Relaxed point defects in Sn3O4F4 (P2/c)

Each is one defect in a periodic cell, named by the atoms that it adds and removes. Nearby atoms may have rearranged, and its site needn't be the most stable one. Unless it was free, the lattice is the bulk crystal's, which may come from another functional.

One interstitial H atom (F32HO32Sn24, charge -1), loosely relaxed in r2SCAN+rVV10:
89
Lattice="-9.4893 -5.6806 0.0003 9.4893 -5.6806 -0.0003 -0.0113 -5.6806 10.4969" pbc="T T T"
F -3.468 -9.057 0.31
F -3.443 -3.413 0.318
O 1.273 -9.134 0.352
O -8.424 -6.334 0.403
O 1.054 -6.339 0.403
F -3.539 -6.256 0.505
F 5.87 -6.315 0.549
O 1.302 -3.446 0.452
Sn 0.017 -10.42 1.265
Sn 2.358 -7.629 1.275
Sn -2.348 -7.533 1.253
Sn 7.136 -7.542 1.254
Sn 0.009 -4.763 1.3
Sn -7.133 -7.562 1.352
O -1.326 -9.133 2.124
F 3.524 -6.352 2.072
O -1.317 -3.455 2.149
F 3.386 -9.194 2.185
F -5.89 -6.395 2.18
O -1.089 -6.301 2.241
O 8.391 -6.293 2.219
F 3.419 -3.456 2.313
F -3.459 -8.006 2.924
F 6.036 -8.003 2.933
O 1.049 -10.759 3.009
O 1.282 -7.976 3.03
O 1.071 -5.083 3.03
O -8.204 -7.952 3.092
F -3.619 -5.116 3.173
F -3.567 -10.834 3.269
Sn -0.007 -12.302 3.918
Sn -2.342 -9.507 3.873
Sn 0.04 -6.667 3.95
Sn -2.383 -3.859 3.878
Sn 2.379 -9.537 3.962
Sn 2.334 -3.846 3.993
F 3.633 -8.14 4.587
F 3.434 -10.967 4.667
O -1.32 -7.949 4.779
O 8.126 -7.906 4.76
O -1.105 -5.076 4.836
F 3.531 -5.12 4.78
O -1.125 -10.777 4.874
F -6.04 -8.008 4.91
F -3.455 -9.108 5.567
F 6.026 -9.017 5.574
O 1.023 -11.994 5.655
O -8.179 -9.113 5.733
O 1.381 -9.077 5.699
O 1.071 -6.285 5.664
F -3.604 -6.32 5.762
F -3.816 -11.996 5.929
H 4.677 -6.536 6.141
Sn -2.287 -13.268 6.542
Sn 0.061 -10.343 6.532
Sn -2.384 -7.562 6.523
Sn 2.372 -13.169 6.589
Sn 2.714 -7.328 6.612
Sn -0.002 -4.774 6.555
F 3.497 -11.814 7.302
O 8.159 -9.158 7.404
O -1.325 -9.133 7.405
O -1.109 -11.949 7.457
F -5.917 -8.866 7.532
O -1.124 -6.323 7.464
F 3.585 -9.161 7.674
F -6.331 -11.237 7.945
F -3.436 -13.65 8.178
F -3.445 -8.001 8.223
O 1.337 -13.641 8.3
O 1.042 -10.755 8.281
O 1.385 -7.901 8.309
F -3.612 -10.778 8.386
F 5.896 -10.788 8.386
O -8.671 -10.628 8.402
Sn -7.021 -9.67 9.124
Sn -2.359 -9.559 9.148
Sn 0.028 -12.366 9.159
Sn 7.127 -9.571 9.162
Sn 2.367 -9.514 9.194
Sn 0 -6.689 9.158
O -1.323 -13.652 10.005
F 3.47 -10.819 10.041
O -1.308 -7.989 10.031
F 3.43 -13.69 10.088
O -1.099 -10.817 10.09
O 8.297 -10.872 10.155
F 3.466 -7.996 10.208
F -5.962 -10.654 10.39

One interstitial H atom (F64HO64Sn48, charge +1), loosely relaxed in r2SCAN+rVV10:
177
Lattice="9.478 0 10.4966 9.5007 0 -10.4972 9.4893 11.3613 -0.0003" pbc="T T T"
Sn 9.481 0.932 -9.186
Sn 11.801 3.767 -9.171
H 14.284 5.122 -9.207
Sn 16.614 9.505 -9.21
F 13.266 5.015 -8.602
O 17.668 7.927 -8.33
O 17.907 10.741 -8.268
F 12.953 2.311 -8.214
O 10.571 0.611 -7.472
F 15.526 9.054 -7.534
O 10.856 3.449 -7.401
F 15.428 6.266 -7.37
Sn 16.621 7.529 -6.584
Sn 18.986 10.398 -6.555
Sn 11.871 1.823 -6.519
F 13.053 6.22 -5.867
F 13.067 0.554 -5.776
O 8.187 3.425 -5.708
O 17.906 6.281 -5.652
O 17.669 9.103 -5.701
O 8.422 0.606 -5.649
F 12.96 3.364 -5.588
F 12.957 9.055 -5.576
F 15.517 2.303 -4.916
F 15.523 7.973 -4.917
O 10.81 2.254 -4.795
O 10.576 5.074 -4.848
O 20.3 7.934 -4.791
O 20.066 10.755 -4.848
F 15.432 5.104 -4.738
F 15.429 10.786 -4.72
Sn 7.129 3.827 -3.966
Sn 16.613 3.835 -3.964
Sn 16.61 9.51 -3.96
Sn 9.495 0.955 -3.937
Sn 11.864 3.827 -3.908
Sn 9.496 6.637 -3.938
Sn 18.985 6.641 -3.936
Sn 11.867 9.52 -3.899
Sn 21.358 9.511 -3.912
F 13.045 5.119 -3.175
F 22.539 10.788 -3.154
O 8.178 2.253 -3.078
O 17.666 2.254 -3.088
O 17.668 7.933 -3.082
F 13.051 10.797 -3.145
F 12.948 2.298 -2.96
O 8.416 5.075 -3.025
O 17.911 5.071 -3.029
F 12.952 7.978 -2.963
F 22.444 7.971 -2.958
O 17.901 10.755 -3.025
F 6.032 3.368 -2.284
F 15.525 3.382 -2.29
F 15.526 9.054 -2.284
O 10.566 0.607 -2.222
O 10.805 3.427 -2.165
O 10.557 6.3 -2.213
O 20.063 6.28 -2.22
O 10.81 9.103 -2.164
O 20.3 9.104 -2.171
F 5.92 0.554 -2.089
F 15.427 0.566 -2.099
F 15.436 6.241 -2.095
Sn 7.117 1.826 -1.354
Sn 11.859 1.844 -1.282
Sn 16.61 1.844 -1.345
Sn 9.498 4.732 -1.316
Sn 18.983 4.715 -1.318
Sn 11.869 7.531 -1.283
Sn 16.618 7.52 -1.34
Sn 21.347 7.529 -1.289
Sn 18.981 10.399 -1.319
F 3.562 0.578 -0.518
F 13.042 0.568 -0.523
O 17.673 3.42 -0.46
O 8.137 3.451 -0.474
F 13.04 6.242 -0.53
F 22.538 6.264 -0.5
O 8.179 9.098 -0.453
O 17.671 9.101 -0.459
O 8.417 0.614 -0.399
O 17.895 0.595 -0.407
O 8.368 6.257 -0.374
O 17.919 6.279 -0.401
F 3.451 3.374 -0.315
F 12.943 3.379 -0.334
F 12.95 9.06 -0.329
F 22.445 9.051 -0.338
F 6.027 2.34 0.337
F 15.526 2.297 0.333
F 15.528 7.975 0.334
F 25.016 7.959 0.338
O 20.276 2.219 0.436
O 10.547 5.064 0.41
O 20.085 5.072 0.403
O 10.56 10.743 0.401
O 20.063 10.741 0.393
O 10.793 2.256 0.456
F 15.434 5.11 0.527
O 10.804 7.932 0.455
O 20.301 7.928 0.456
F 15.436 10.795 0.53
F 24.911 10.777 0.522
F 5.754 5.072 0.73
Sn 9.513 0.93 1.312
Sn 7.202 3.768 1.298
Sn 11.856 3.83 1.343
Sn 16.614 3.828 1.281
Sn 9.49 6.644 1.31
Sn 18.982 6.641 1.314
Sn 11.857 9.511 1.344
Sn 16.613 9.509 1.28
Sn 21.355 9.504 1.336
F 13.035 5.113 2.093
F 13.037 10.794 2.094
F 22.537 10.778 2.098
O 8.194 2.216 2.185
O 17.673 2.254 2.167
O 8.385 5.075 2.222
O 17.921 5.064 2.214
O 17.665 7.929 2.168
O 17.91 10.742 2.222
F 12.941 2.295 2.288
F 12.94 7.973 2.288
F 22.43 7.955 2.283
F 6.042 3.382 2.928
O 10.573 0.594 3.031
F 15.526 3.381 2.959
O 10.55 6.281 3.026
O 20.101 6.257 3
F 15.521 9.061 2.955
F 5.928 0.58 3.144
O 10.796 3.421 3.083
O 10.799 9.102 3.084
O 20.292 9.098 3.077
F 15.426 0.566 3.151
F 15.428 6.239 3.157
Sn 7.119 1.829 3.928
Sn 16.609 1.844 3.905
Sn 9.487 4.717 3.943
Sn 18.973 4.728 3.939
Sn 16.601 7.528 3.906
Sn 18.979 10.395 3.939
Sn 11.858 1.845 3.968
Sn 11.851 7.522 3.965
Sn 21.333 7.542 3.976
F 13.041 0.569 4.726
F 13.033 6.244 4.722
O 8.161 3.421 4.784
O 17.913 6.297 4.835
O 17.66 9.101 4.788
O 8.411 0.595 4.851
F 12.945 3.381 4.915
F 12.944 9.053 4.911
F 15.519 2.301 5.582
F 15.516 7.978 5.584
O 10.8 2.256 5.709
O 10.559 5.072 5.653
O 20.292 7.935 5.713
O 20.052 10.75 5.651
F 15.425 5.119 5.799
F 15.417 10.794 5.764
Sn 16.602 9.519 6.521
Sn 9.484 0.956 6.56
Sn 11.856 3.835 6.588
F 13.037 5.106 7.358
O 17.652 7.932 7.405
F 12.949 2.298 7.534
O 17.894 10.749 7.468
F 15.512 9.054 8.2
O 10.556 0.595 8.269
O 10.807 3.42 8.335
F 15.416 6.211 8.511
Sn 16.616 7.543 9.144
Sn 11.851 1.827 9.191
Sn 18.967 10.396 9.181
